Relaxed structures from a DFT study of O2 on Se's site in free-standing monolayer PdSe2 (pentagonal)

They can include metastable forms and reference structures, such as a clean host or a free molecule. Learned potentials proposed many of the starting structures, and made any amorphous part.

A slab (O2Pd24Se47, charge -1, net moment 1 μB), relaxed in r2SCAN+rVV10:
73
Lattice="16.9274 11.692 0 -16.9274 11.692 0 0 0 18" pbc="T T F"
O -14.61 11.137 7.439
Se 2.896 21.273 7.82
Se -12.666 13.215 8.397
Se -1.187 1.383 8.537
Se -8.452 10.127 8.521
Se 14.048 10.233 8.483
Se 4.504 18.727 8.521
Se -6.878 13.099 8.588
Se -8.496 16.035 8.648
Se -2.809 4.307 8.739
Se -6.859 7.204 8.693
Se 10.032 7.265 8.704
Se -2.764 16.034 8.684
Se -1.189 19.036 8.671
Se -2.783 10.158 8.793
Pd -14.952 12.593 8.844
Se 10.047 13.07 8.814
Se 8.445 15.977 8.834
Se 2.711 4.362 8.861
Se -1.176 7.232 8.884
Se 8.42 10.174 8.868
Se -1.181 13.1 8.869
Se 2.827 15.963 8.892
Se 4.363 7.266 8.967
Pd -11.9 9.371 8.98
Se 4.414 13.065 9.014
O 0 0.147 9.124
Se 2.789 10.166 9.071
Pd -0.584 21.345 9.053
Pd -9.142 12.367 9.189
Pd 4.963 3.625 9.399
Pd -6.267 9.46 9.392
Pd 13.557 12.395 9.422
Pd -6.278 15.326 9.376
Pd -3.406 18.273 9.383
Pd 2.239 18.265 9.384
Pd -0.614 3.548 9.512
Pd -9.076 6.547 9.484
Pd -3.425 6.539 9.514
Pd 7.837 6.534 9.518
Pd 10.675 9.476 9.487
Pd -3.44 12.4 9.471
Pd 10.683 15.296 9.534
Pd -0.589 15.361 9.577
Pd -0.619 9.465 9.69
Se -11.441 11.643 9.73
Pd 7.854 12.392 9.671
Pd 5.047 15.311 9.687
Pd 2.162 6.544 9.754
Pd 5.023 9.465 9.757
Pd 2.189 12.411 9.783
Se 1.682 20.659 9.788
Se -9.738 8.827 10.049
Se -9.746 14.547 10.044
Se -5.693 11.705 10.127
Se -4.066 14.646 10.146
Se -5.626 17.546 10.146
Se -3.979 20.515 10.081
Se 1.564 2.762 10.24
Se -5.645 5.847 10.245
Se -4.079 8.773 10.243
Se 0.034 17.649 10.203
Se -4.002 2.915 10.252
Se 5.652 5.783 10.318
Se 11.343 11.686 10.258
Se 5.636 17.592 10.288
Se -0.06 5.774 10.414
Se 7.266 8.733 10.387
Se 7.275 14.635 10.425
Se -0.055 11.713 10.453
Se 5.668 11.689 10.509
Se 1.581 14.677 10.469
Se 1.554 8.763 10.561

A slab (O2Pd24Se47, charge -1, net moment 1 μB), relaxed in r2SCAN+rVV10:
73
Lattice="16.9274 11.692 0 -16.9274 11.692 0 0 0 18" pbc="T T F"
Se -14.077 10.141 7.745
Se -12.464 13.084 7.845
Se 2.833 4.343 7.91
Se 4.423 7.256 7.911
Se 4.432 18.922 7.891
Se -8.43 10.138 7.988
Se 2.782 10.175 7.957
Se -6.822 13.071 7.968
Se -1.242 13.124 8.043
Se 4.401 13.107 7.965
Se -8.44 16.019 7.961
Se 2.789 16.042 7.983
Se -6.819 7.199 8.127
Se 10.103 7.246 8.094
Se -2.836 10.133 8.066
Se 8.478 10.186 8.058
Se 8.503 15.991 8.116
Se -2.835 16.085 8.115
Se -1.261 7.154 8.172
Se 10.103 13.097 8.31
Se -1.33 19.09 8.273
Se -2.883 4.111 8.536
Pd -14.669 12.406 8.458
Se -1.033 1.226 8.644
Pd 5.053 3.624 8.624
Pd -11.874 9.477 8.608
Pd 7.851 6.548 8.729
Pd 2.233 6.552 8.731
Pd 5.004 9.478 8.699
Se 13.962 10.336 8.681
Pd -9.055 12.383 8.686
Pd 2.19 12.408 8.728
Pd 5.006 15.333 8.737
Pd 2.205 18.299 8.705
Pd -9.074 6.539 8.795
Pd -0.623 9.438 8.799
Pd -6.242 9.452 8.821
O -16.626 11.777 8.794
Pd -3.437 12.385 8.801
Pd 7.818 12.402 8.824
Pd -6.258 15.298 8.779
Pd -0.617 15.36 8.815
Pd -0.621 21.308 8.889
Pd -0.486 3.531 8.986
Pd -3.439 6.473 9.029
Pd 10.603 9.446 9.009
Pd -3.49 18.25 9.023
Pd 10.627 15.326 9.124
Se 1.774 2.866 9.447
Se 5.627 5.848 9.421
Se -11.286 11.696 9.388
Se -9.685 14.609 9.431
Se 1.67 20.598 9.394
Se -9.702 8.78 9.486
Se 1.618 8.774 9.505
Se 7.2 8.768 9.49
Se -5.659 11.7 9.542
Se -0.007 11.69 9.502
Se 5.585 11.699 9.489
Se 1.608 14.643 9.515
Se 5.603 17.569 9.472
Se 0.081 5.838 9.635
Se -4.036 8.762 9.616
Se -4.051 14.612 9.562
Se 7.185 14.627 9.566
Se 0.031 17.599 9.559
Se -5.733 17.497 9.657
Se -5.693 5.892 9.787
Pd 13.252 12.327 9.88
Se -4.173 20.395 9.927
Se 11.003 11.646 9.98
O 15.213 12.776 10.213
Se -4.203 3.03 10.255

A slab (O2Pd24Se47, charge -2), relaxed in r2SCAN+rVV10:
73
Lattice="16.9274 11.692 0 -16.9274 11.692 0 0 0 18" pbc="T T F"
Se 10.047 7.238 7.272
Se 8.423 10.183 7.344
Se -6.879 13.056 7.299
Se -8.512 15.993 7.322
Se -8.472 10.131 7.406
Se -14.132 10.174 7.366
Se -1.221 13.107 7.445
Se 4.423 13.103 7.449
Se -2.79 16.061 7.377
Se 4.425 18.944 7.417
Se -6.828 7.188 7.515
Se 4.414 7.231 7.461
Se -2.825 10.114 7.451
Se 2.797 10.162 7.477
Se 10.077 13.097 7.529
Se 2.807 16.042 7.488
Se 8.491 15.996 7.496
Se 14.079 10.29 7.568
Se -12.588 13.077 7.582
Se 2.76 4.273 7.668
Se -1.236 7.167 7.666
Se -1.225 19.096 7.654
Se -2.76 4.146 7.986
Pd -6.283 15.299 8.031
Pd 7.85 6.54 8.089
Pd 10.616 9.448 8.128
Pd -9.082 12.373 8.131
Pd -3.445 12.382 8.125
Pd -9.071 6.534 8.219
Pd -6.266 9.446 8.194
Pd -11.889 9.484 8.164
Pd 5.029 9.469 8.185
Pd -14.817 12.378 8.197
Pd 2.208 12.409 8.216
Pd 7.834 12.395 8.185
Pd -0.604 15.339 8.208
Pd 5.033 15.331 8.212
Pd -3.454 18.266 8.185
Pd 2.213 18.286 8.231
Pd -0.595 21.333 8.246
Pd 5.032 3.617 8.26
Pd 2.231 6.549 8.34
Pd -0.624 9.451 8.265
O -16.865 11.718 8.346
Pd -3.437 6.476 8.438
Pd 10.649 15.289 8.401
Pd 13.484 12.334 8.73
Pd -0.53 3.511 8.8
Se -4.068 14.634 8.805
Se -5.711 17.526 8.804
Se 5.677 5.859 8.949
Se -9.688 8.767 8.94
Se 7.259 8.767 8.873
Se -5.679 11.708 8.871
Se -0.011 11.703 8.939
Se -9.652 14.606 8.901
Se -4.101 20.475 8.93
Se 1.615 20.573 8.946
Se -4.06 8.77 8.991
Se 1.613 8.802 9.036
Se -11.261 11.674 8.98
Se 5.628 11.691 8.956
Se 1.602 14.642 8.995
Se 7.232 14.611 8.977
Se 0.027 17.561 9.004
Se 5.626 17.562 8.954
Se -1.119 1.178 9.112
Se -5.694 5.844 9.141
Se 11.132 11.624 9.062
Se 0.061 5.852 9.175
Se 1.746 2.849 9.292
Se -4.156 2.893 9.443
O -0.97 0.924 10.728

A slab (O2Pd24Se47, charge -2, net moment 2 μB), relaxed in r2SCAN+rVV10:
73
Lattice="16.9274 11.692 0 -16.9274 11.692 0 0 0 18" pbc="T T F"
Se 10.063 7.241 7.294
Se -14.148 10.157 7.337
Se 8.445 10.168 7.326
Se -6.859 13.058 7.335
Se -8.487 15.991 7.323
Se 4.39 7.227 7.379
Se -8.462 10.127 7.425
Se -2.823 10.124 7.433
Se 2.782 10.164 7.396
Se -1.208 13.112 7.404
Se 4.403 13.1 7.385
Se 2.79 16.042 7.447
Se -2.793 16.063 7.36
Se 4.4 18.937 7.413
Se -6.83 7.2 7.532
Se -12.597 13.068 7.502
Se 10.094 13.091 7.526
Se 8.501 15.998 7.48
Se 2.749 4.277 7.589
Se -1.21 7.167 7.617
Se 14.086 10.286 7.561
Se -1.214 19.08 7.583
Se -2.761 4.145 7.91
Pd 7.85 6.537 8.064
Pd 10.63 9.45 8.144
Pd -11.912 9.48 8.144
Pd 5.01 9.464 8.107
Pd -14.821 12.392 8.131
Pd -9.081 12.379 8.125
Pd -3.424 12.386 8.13
Pd -6.261 15.3 8.059
Pd 5.016 3.61 8.182
Pd -9.076 6.531 8.212
Pd -6.25 9.452 8.212
Pd -0.616 9.453 8.224
Pd 2.195 12.406 8.161
Pd 7.836 12.385 8.151
Pd -0.607 15.347 8.181
Pd 5.017 15.322 8.16
Pd -3.439 18.271 8.17
Pd 2.185 18.279 8.215
Pd -0.598 21.314 8.213
Pd 2.22 6.545 8.278
O -16.889 11.714 8.311
Pd -3.411 6.475 8.4
Pd 10.666 15.287 8.381
Pd -0.52 3.532 8.745
Pd 13.49 12.313 8.723
Se 7.235 8.763 8.822
Se -4.043 14.642 8.83
Se -5.677 17.528 8.821
Se 5.656 5.851 8.869
Se -9.707 8.765 8.932
Se -11.289 11.684 8.928
Se -5.649 11.711 8.887
Se -0.017 11.704 8.921
Se 5.611 11.684 8.881
Se -9.676 14.62 8.873
Se 7.219 14.607 8.928
Se 5.619 17.544 8.925
Se -4.087 20.468 8.938
Se 1.613 20.566 8.938
Se -4.034 8.765 8.979
Se 1.617 8.798 8.975
Se 1.597 14.632 8.953
Se -0.005 17.569 9.001
Se -1.107 1.179 9.095
Se -5.662 5.84 9.117
Se 11.145 11.63 9.067
Se 1.741 2.847 9.221
Se 0.063 5.869 9.167
Se -4.131 2.903 9.403
O -0.911 0.93 10.706

A slab (O2Pd24Se47, charge -2), relaxed in r2SCAN+rVV10:
73
Lattice="16.9274 11.692 0 -16.9274 11.692 0 0 0 18" pbc="T T F"
O -14.579 11.145 7.338
Se 2.914 21.281 7.751
Se 14.031 10.241 8.432
Se -12.671 13.234 8.356
Se -1.217 1.394 8.456
Se -8.437 10.127 8.47
Se -6.84 13.117 8.487
Se 4.513 18.718 8.476
Se -8.502 16.047 8.628
Se -1.2 19.039 8.636
Se -2.818 4.309 8.701
Se -6.859 7.196 8.666
Se 10.033 7.273 8.695
Se -2.75 16.027 8.653
Se -2.762 10.15 8.8
Pd -14.972 12.602 8.752
Se 10.039 13.064 8.832
Se 2.711 4.368 8.888
Se -1.17 7.225 8.9
Pd -11.884 9.368 8.915
Se 8.408 10.176 8.927
Se -1.168 13.1 8.888
Se 2.834 15.967 8.94
Se 8.438 15.969 8.857
O -0.024 0.134 8.984
Pd -0.607 21.345 8.97
Se 4.356 7.276 9.074
Pd -9.109 12.374 9.109
Se 4.421 13.069 9.098
Se 2.79 10.165 9.196
Pd -6.278 15.33 9.329
Pd -3.409 18.267 9.35
Pd 2.242 18.285 9.349
Pd 4.967 3.621 9.398
Pd -6.265 9.454 9.353
Pd -3.434 12.396 9.443
Pd 13.549 12.396 9.387
Pd -0.628 3.539 9.475
Pd -3.429 6.537 9.495
Pd 7.847 6.533 9.533
Pd -9.085 6.551 9.468
Pd 10.674 9.475 9.493
Pd 10.679 15.291 9.537
Se -11.404 11.644 9.631
Pd -0.585 15.368 9.588
Pd -0.614 9.452 9.734
Pd 7.856 12.397 9.732
Pd 5.051 15.325 9.741
Se 1.672 20.699 9.708
Pd 2.145 6.534 9.827
Pd 5.03 9.47 9.86
Pd 2.188 12.427 9.865
Se -9.731 8.839 10.004
Se -9.73 14.543 10.02
Se -3.972 20.512 10.041
Se -5.7 11.712 10.057
Se -4.068 14.646 10.101
Se -5.629 17.541 10.13
Se 1.543 2.728 10.195
Se -3.993 2.919 10.233
Se -5.647 5.847 10.229
Se -4.084 8.771 10.23
Se 0.041 17.664 10.163
Se 11.355 11.684 10.262
Se 5.627 17.624 10.286
Se -0.087 5.74 10.422
Se 5.682 5.757 10.351
Se 7.281 8.721 10.449
Se -0.063 11.708 10.481
Se 7.283 14.648 10.472
Se 1.58 14.705 10.531
Se 5.68 11.7 10.593
Se 1.541 8.749 10.662

A slab (O2Pd24Se47, charge -2), relaxed in r2SCAN+rVV10:
73
Lattice="16.9274 11.692 0 -16.9274 11.692 0 0 0 18" pbc="T T F"
Se 4.417 7.251 7.748
Se -14.123 10.149 7.686
Se -12.495 13.086 7.733
Se 2.808 4.326 7.825
Se -8.425 10.139 7.837
Se 2.784 10.169 7.751
Se -6.808 13.079 7.79
Se -1.261 13.136 7.828
Se 4.41 13.115 7.766
Se -8.43 16.03 7.81
Se 2.792 16.046 7.789
Se 4.413 18.933 7.75
Se -2.847 10.131 7.901
Se 8.52 10.193 7.936
Se -1.261 7.138 8.03
Se -6.814 7.204 7.995
Se 10.129 7.254 7.983
Se 8.526 15.986 7.989
Se -2.851 16.099 7.956
Se -1.362 19.092 8.157
Se 10.145 13.082 8.263
Pd -14.686 12.415 8.427
Pd 5.055 3.621 8.48
Se -2.87 4.117 8.494
Pd -11.883 9.49 8.476
Pd 5.005 9.483 8.508
Pd -9.048 12.394 8.516
Pd 2.191 12.412 8.506
Pd -9.072 6.536 8.643
Pd 2.234 6.556 8.594
Pd 7.863 6.557 8.576
Pd -0.627 9.435 8.616
Pd -3.441 12.388 8.626
Pd -6.253 15.298 8.631
Pd 5.008 15.333 8.553
Pd -0.631 15.36 8.628
Pd 2.189 18.287 8.564
Se -1.046 1.217 8.748
Pd -6.241 9.461 8.681
Se 14.016 10.367 8.716
Pd 7.834 12.407 8.691
Pd -3.431 6.483 8.918
Pd 10.615 9.444 8.937
O -16.622 11.78 8.887
Pd -3.505 18.239 8.926
Pd -0.615 21.251 8.855
Pd -0.487 3.539 8.977
Pd 10.635 15.327 9.039
Se -11.27 11.706 9.234
Se 5.637 5.851 9.252
Se -9.702 8.778 9.33
Se 1.625 8.793 9.324
Se 7.196 8.774 9.325
Se -0.01 11.698 9.272
Se 5.585 11.703 9.29
Se -9.677 14.62 9.277
Se 1.605 14.637 9.304
Se 5.603 17.565 9.3
Se 1.684 20.571 9.338
Se 1.778 2.882 9.418
Se -5.66 11.714 9.381
Se -4.048 14.61 9.41
Se 7.178 14.632 9.415
Se 0.013 17.581 9.401
Se 0.088 5.865 9.525
Se -4.033 8.778 9.473
Se -5.748 17.481 9.559
Se -5.685 5.902 9.669
Se -4.173 20.378 9.87
Se 10.979 11.623 9.976
Pd 13.217 12.327 9.954
Se -4.223 3.056 10.218
O 15.197 12.808 10.314

A slab (O2Pd24Se47, charge +2), relaxed in HSE06:
73
Lattice="17.0428 11.6918 0 -17.0428 11.6918 0 0 0 17" pbc="T T F"
Se -14.194 10.158 6.896
Se 4.456 18.894 7.039
Se 4.425 7.219 7.137
Se 10.117 7.234 7.125
Se -8.522 10.138 7.099
Se 8.494 10.14 7.108
Se -2.841 10.158 7.14
Se -12.683 13.047 7.12
Se -6.934 13.079 7.13
Se 4.428 13.08 7.122
Se -8.537 15.982 7.104
Se -2.835 16.053 7.12
Se 2.806 4.29 7.152
Se -6.903 7.215 7.187
Se -1.246 7.211 7.178
Se 2.824 10.164 7.156
Se 14.131 10.208 7.162
Se -1.225 13.111 7.153
Se 10.127 13.111 7.189
Se 2.826 16.021 7.151
Se 8.549 15.984 7.175
Se -1.232 19.062 7.167
Se -2.776 4.222 7.391
Pd -11.993 9.453 7.738
Pd -14.917 12.367 7.662
Pd -0.613 21.314 7.731
O 0.044 0.028 7.775
Pd 5.031 3.593 7.84
Pd 7.892 6.527 7.844
Pd -9.169 12.373 7.827
Pd -6.306 15.311 7.844
Pd 2.22 18.281 7.811
Pd -9.141 6.534 7.877
Pd 2.214 6.528 7.889
Pd -6.303 9.458 7.874
Pd -0.623 9.463 7.895
Pd 5.052 9.457 7.857
Pd 10.712 9.456 7.872
Pd -3.453 12.403 7.867
Pd 2.208 12.4 7.883
Pd 7.89 12.379 7.864
Pd 5.055 15.312 7.863
Pd -0.623 15.366 7.876
Pd -3.455 18.283 7.875
Pd -3.45 6.506 7.952
Pd 10.758 15.307 7.986
Pd -0.542 3.539 8.136
Pd 13.621 12.324 8.152
Se 1.602 20.565 8.411
Se -1.076 1.178 8.507
Se -11.403 11.659 8.546
Se 5.672 5.818 8.569
Se -9.791 8.776 8.565
Se -4.078 8.768 8.606
Se 1.608 8.769 8.618
Se 7.275 8.759 8.594
Se -5.681 11.699 8.576
Se -0.011 11.711 8.634
Se 5.66 11.689 8.586
Se 11.311 11.673 8.605
Se -9.782 14.598 8.573
Se -4.074 14.647 8.573
Se 1.591 14.638 8.612
Se 7.273 14.609 8.627
Se -5.68 17.542 8.572
Se 5.661 17.549 8.569
Se 0.009 17.631 8.6
Se -4.103 20.484 8.638
Se 1.711 2.845 8.668
Se -5.688 5.859 8.694
Se 0.008 5.861 8.669
Se -4.083 2.918 8.852
O -0.894 0.999 10.104

A slab (O2Pd24Se47, charge +1, net moment 1 μB), relaxed in HSE06:
73
Lattice="17.0428 11.6918 0 -17.0428 11.6918 0 0 0 17" pbc="T T F"
Se -14.208 10.17 6.881
Se 10.121 7.231 7.007
Se 8.497 10.149 7.01
Se -6.932 13.065 7.034
Se 4.42 13.095 7.036
Se -8.535 15.986 7.004
Se -2.829 16.048 7.034
Se 4.447 18.916 6.982
Se 2.799 4.293 7.12
Se -6.898 7.21 7.139
Se 4.413 7.226 7.059
Se -8.515 10.141 7.051
Se -2.832 10.14 7.1
Se 2.818 10.166 7.076
Se 14.147 10.218 7.111
Se -12.687 13.052 7.091
Se -1.233 13.108 7.077
Se 10.131 13.12 7.116
Se 2.83 16.032 7.067
Se 8.56 15.996 7.119
Se -1.224 19.058 7.115
Se -1.249 7.196 7.187
Se -2.771 4.208 7.4
Pd 7.897 6.532 7.737
Pd -11.998 9.465 7.706
Pd -14.911 12.378 7.676
Pd -6.307 15.308 7.739
Pd -0.612 21.301 7.711
Pd 5.033 3.602 7.785
Pd -9.142 6.539 7.818
Pd -6.299 9.459 7.828
Pd 5.049 9.465 7.769
Pd 10.712 9.456 7.77
O -16.998 11.718 7.807
Pd -9.164 12.378 7.761
Pd -3.457 12.397 7.791
Pd 2.208 12.407 7.805
Pd 7.892 12.384 7.772
Pd 5.054 15.323 7.785
Pd -0.621 15.362 7.797
Pd -3.451 18.28 7.795
Pd 2.219 18.286 7.759
Pd -3.453 6.499 7.949
Pd 2.217 6.537 7.855
Pd -0.616 9.459 7.859
Pd 10.757 15.309 7.948
Pd 13.614 12.331 8.119
Pd -0.539 3.539 8.167
Se 1.597 20.563 8.409
Se -1.083 1.17 8.514
Se 5.686 5.834 8.489
Se -9.795 8.777 8.507
Se 7.273 8.762 8.484
Se -11.386 11.671 8.51
Se -5.683 11.708 8.524
Se 5.665 11.7 8.494
Se 11.302 11.667 8.532
Se -9.775 14.61 8.486
Se -4.083 14.642 8.483
Se 1.593 14.649 8.542
Se 7.266 14.609 8.543
Se -5.679 17.54 8.47
Se 0.014 17.613 8.54
Se 5.659 17.561 8.506
Se -4.082 8.77 8.58
Se 1.62 8.788 8.582
Se -0.007 11.715 8.558
Se -4.113 20.477 8.555
Se 1.727 2.87 8.68
Se -5.697 5.86 8.676
Se 0.029 5.861 8.667
Se -4.106 2.911 8.854
O -0.944 0.997 10.119

A slab (O2Pd24Se47), relaxed in HSE06:
73
Lattice="17.0428 11.6918 0 -17.0428 11.6918 0 0 0 17" pbc="T T F"
Se -14.221 10.174 6.882
Se 4.419 7.236 6.992
Se 10.119 7.241 6.962
Se -8.513 10.151 7.021
Se 2.818 10.176 7.024
Se 8.512 10.174 6.977
Se -6.933 13.074 7.013
Se 4.422 13.102 7.008
Se -8.53 15.996 6.978
Se 2.824 16.046 7.043
Se -2.823 16.061 7.03
Se 4.435 18.934 6.962
Se 2.797 4.293 7.102
Se -6.888 7.21 7.103
Se -1.239 7.189 7.147
Se -2.835 10.15 7.062
Se 14.176 10.235 7.111
Se -12.707 13.064 7.077
Se -1.237 13.122 7.055
Se 10.133 13.108 7.072
Se 8.562 16.008 7.071
Se -1.222 19.079 7.137
Se -2.765 4.185 7.396
Pd 7.898 6.542 7.697
Pd -12.001 9.478 7.683
Pd 5.048 9.473 7.721
Pd 10.717 9.467 7.741
Pd -14.933 12.387 7.664
Pd -9.165 12.387 7.733
Pd 7.893 12.401 7.74
Pd -6.305 15.318 7.717
Pd 5.052 15.333 7.745
Pd -0.6 21.322 7.729
O 0.03 0.045 7.789
Pd 5.033 3.612 7.758
Pd -9.137 6.547 7.774
Pd 2.226 6.545 7.81
Pd -6.297 9.462 7.792
Pd -0.622 9.462 7.808
Pd -3.458 12.405 7.764
Pd 2.21 12.413 7.767
Pd -0.618 15.37 7.788
Pd -3.452 18.292 7.789
Pd 2.217 18.297 7.758
Pd -3.444 6.493 7.917
Pd 10.75 15.305 7.907
Pd 13.605 12.326 8.135
Pd -0.529 3.537 8.173
Se 5.683 5.852 8.443
Se 7.272 8.776 8.435
Se -5.687 17.556 8.44
Se 1.606 20.574 8.434
Se -1.115 1.198 8.515
Se -9.794 8.783 8.47
Se -4.08 8.766 8.535
Se 1.612 8.791 8.524
Se -11.388 11.683 8.481
Se -5.682 11.709 8.495
Se -0.003 11.713 8.512
Se 5.671 11.703 8.46
Se -9.775 14.619 8.457
Se -4.084 14.648 8.466
Se 7.264 14.625 8.494
Se 1.599 14.653 8.519
Se 0.018 17.615 8.544
Se 5.666 17.568 8.463
Se -4.114 20.493 8.532
Se -5.686 5.853 8.64
Se 0.046 5.865 8.638
Se 11.285 11.676 8.552
Se 1.727 2.874 8.677
Se -4.132 2.896 8.838
O -0.955 0.992 10.118

A slab (O2Pd24Se47), relaxed in HSE06:
73
Lattice="17.0428 11.6918 0 -17.0428 11.6918 0 0 0 17" pbc="T T F"
Se -14.156 10.137 7.302
Se -12.57 13.066 7.443
Se 2.875 4.333 7.473
Se 4.446 7.249 7.478
Se 2.816 10.174 7.536
Se 4.423 13.1 7.545
Se -8.49 16.006 7.533
Se 4.461 18.91 7.478
Se 10.152 7.249 7.636
Se -8.482 10.135 7.561
Se -2.839 10.136 7.614
Se 8.536 10.173 7.621
Se -6.888 13.067 7.557
Se -1.241 13.132 7.614
Se 2.82 16.039 7.571
Se -6.878 7.193 7.688
Se -1.266 7.158 7.702
Se 8.564 15.992 7.677
Se -2.839 16.086 7.665
Se 10.142 13.096 7.818
Se -1.287 19.128 7.854
Se -2.882 4.105 8.029
Pd -14.777 12.379 8.029
Se -1.014 1.214 8.108
Se 14.057 10.286 8.142
Pd 5.085 3.616 8.191
Pd -11.965 9.461 8.17
Pd -9.134 6.54 8.349
Pd 2.247 6.545 8.268
Pd 7.907 6.541 8.272
Pd -0.622 9.441 8.331
Pd 5.042 9.473 8.252
O -16.759 11.741 8.309
Pd -9.121 12.378 8.253
Pd -3.448 12.394 8.336
Pd 2.207 12.409 8.289
Pd -6.289 15.302 8.313
Pd 5.041 15.33 8.296
Pd 2.23 18.298 8.269
Pd -6.281 9.448 8.357
Pd 7.87 12.398 8.356
Pd -0.621 15.378 8.362
Pd -0.602 21.356 8.417
Pd -0.472 3.515 8.475
Pd -3.453 6.467 8.528
Pd 10.682 9.45 8.527
Pd -3.482 18.279 8.539
Pd 10.709 15.319 8.629
Se 5.677 5.846 8.945
Se -11.358 11.685 8.938
Se 1.654 20.593 8.898
Se 1.778 2.868 8.966
Se -9.779 8.785 9.016
Se 1.616 8.769 9.025
Se 7.244 8.764 9.018
Se 0.002 11.695 9.036
Se 5.637 11.698 9.023
Se -9.757 14.611 8.97
Se 5.661 17.564 9.018
Se 0.08 5.829 9.125
Se -4.064 8.757 9.11
Se -5.67 11.696 9.061
Se -4.075 14.625 9.073
Se 1.602 14.648 9.055
Se 7.234 14.625 9.085
Se -5.721 17.516 9.125
Se 0.054 17.619 9.117
Se -5.706 5.882 9.283
Pd 13.37 12.314 9.303
Se 11.105 11.664 9.432
Se -4.195 20.408 9.425
O 15.301 12.755 9.639
Se -4.212 3.006 9.698

A slab (O2Pd24Se47, charge -1, net moment 1 μB), relaxed in HSE06:
73
Lattice="17.0428 11.6918 0 -17.0428 11.6918 0 0 0 17" pbc="T T F"
Se 10.117 7.213 6.849
Se 4.425 7.22 6.907
Se 2.821 10.162 6.903
Se 8.512 10.18 6.851
Se 4.426 13.105 6.908
Se -8.541 15.978 6.924
Se -8.521 10.137 7.05
Se -2.849 10.127 7.026
Se -14.226 10.172 6.979
Se 14.192 10.285 7.002
Se -6.942 13.049 6.98
Se -1.257 13.08 6.969
Se 10.147 13.113 7.015
Se -2.81 16.024 6.965
Se 2.832 16.038 6.982
Se 8.566 16.008 7.033
Se 4.426 18.952 6.966
Se 2.796 4.282 7.094
Se -6.888 7.206 7.106
Se -1.251 7.176 7.113
Se -12.695 13.059 7.124
Se -1.25 18.985 7.079
Se -2.771 4.183 7.412
Pd 7.896 6.54 7.604
Pd 10.718 9.45 7.599
Pd 5.052 9.465 7.603
Pd 7.899 12.397 7.649
Pd 5.04 3.616 7.747
Pd 2.234 6.55 7.749
Pd -0.623 9.448 7.738
Pd -11.989 9.485 7.735
Pd -14.931 12.423 7.718
Pd -9.164 12.379 7.745
Pd -3.47 12.38 7.716
Pd 2.217 12.397 7.658
Pd -6.32 15.3 7.662
Pd -0.604 15.308 7.723
Pd 5.058 15.324 7.679
Pd -3.473 18.24 7.689
Pd 2.212 18.271 7.739
Pd -0.608 21.269 7.695
O 0.068 0.163 7.814
Pd -9.138 6.536 7.766
Pd -6.299 9.454 7.798
Pd -3.449 6.486 7.914
Pd 10.746 15.301 7.884
Pd 13.615 12.338 8.113
Pd -0.537 3.569 8.207
Se 7.279 8.781 8.312
Se 5.674 11.692 8.346
Se 5.69 5.869 8.387
Se 1.624 8.799 8.429
Se 0.006 11.693 8.414
Se -9.769 14.624 8.439
Se -4.094 14.629 8.401
Se 1.617 14.619 8.441
Se 7.266 14.608 8.433
Se -5.722 17.545 8.37
Se 5.659 17.551 8.433
Se -4.106 20.486 8.354
Se -1.105 1.239 8.539
Se -9.784 8.759 8.504
Se -4.078 8.761 8.526
Se 11.298 11.641 8.46
Se -11.374 11.687 8.532
Se -5.687 11.705 8.479
Se 0.006 17.538 8.477
Se 1.607 20.531 8.489
Se -5.688 5.842 8.637
Se 0.062 5.899 8.613
Se 1.726 2.911 8.706
Se -4.15 2.891 8.839
O -0.971 1.045 10.151

A slab (O2Pd24Se47, charge +2), relaxed in r2SCAN+rVV10:
73
Lattice="16.9274 11.692 0 -16.9274 11.692 0 0 0 18" pbc="T T F"
Se -14.043 10.135 7.712
Se -12.435 13.081 7.889
Se 2.845 4.347 7.988
Se 4.455 18.887 7.969
Se 4.426 7.251 8.132
Se -8.432 10.141 8.057
Se -6.825 13.094 8.109
Se -8.443 16.027 8.115
Se 2.782 16.02 8.123
Se -6.83 7.211 8.231
Se -2.826 10.146 8.212
Se 2.787 10.166 8.181
Se -1.207 13.126 8.217
Se 4.403 13.087 8.156
Se -1.264 7.17 8.303
Se 10.096 7.266 8.273
Se 8.462 10.172 8.255
Se 8.476 15.979 8.255
Se -2.826 16.096 8.254
Se 10.077 13.109 8.427
Se -1.289 19.124 8.352
Pd -14.636 12.373 8.472
Se -0.986 1.175 8.614
Pd -11.878 9.453 8.646
Pd 5.049 3.611 8.741
Se -2.865 4.152 8.668
Se 13.916 10.282 8.715
O -16.609 11.711 8.778
Pd -9.059 12.378 8.785
Pd 2.217 18.299 8.778
Pd -9.08 6.543 8.911
Pd 2.219 6.53 8.874
Pd 7.855 6.547 8.929
Pd -6.246 9.459 8.918
Pd 5.012 9.47 8.916
Pd 2.187 12.404 8.932
Pd -6.247 15.313 8.92
Pd 5 15.328 8.895
Pd -0.605 21.355 8.898
Pd -0.496 3.497 9.02
Pd -0.62 9.44 8.986
Pd -3.42 12.399 8.953
Pd 7.81 12.401 8.999
Pd -0.611 15.384 8.958
Pd -3.457 6.489 9.147
Pd -3.461 18.284 9.136
Pd 10.616 9.464 9.178
Pd 10.625 15.338 9.234
Se 1.663 20.61 9.352
Se 1.787 2.83 9.475
Se -11.305 11.677 9.451
Se 5.633 5.812 9.592
Se -9.709 8.799 9.565
Se -9.689 14.595 9.562
Se 5.598 17.572 9.589
Se 0.055 5.799 9.742
Se 1.617 8.749 9.693
Se -4.043 8.776 9.739
Se 7.212 8.767 9.718
Se -5.658 11.704 9.65
Se -0.014 11.696 9.718
Se 5.58 11.699 9.698
Se -4.036 14.629 9.694
Se 7.182 14.632 9.743
Se 1.608 14.653 9.683
Se 0.05 17.646 9.683
Se -5.69 17.513 9.787
Se -5.728 5.92 9.894
Pd 13.322 12.334 9.891
Se 11.05 11.688 10.066
Se -4.147 20.402 10.076
O 15.281 12.743 10.185
Se -4.184 2.995 10.288
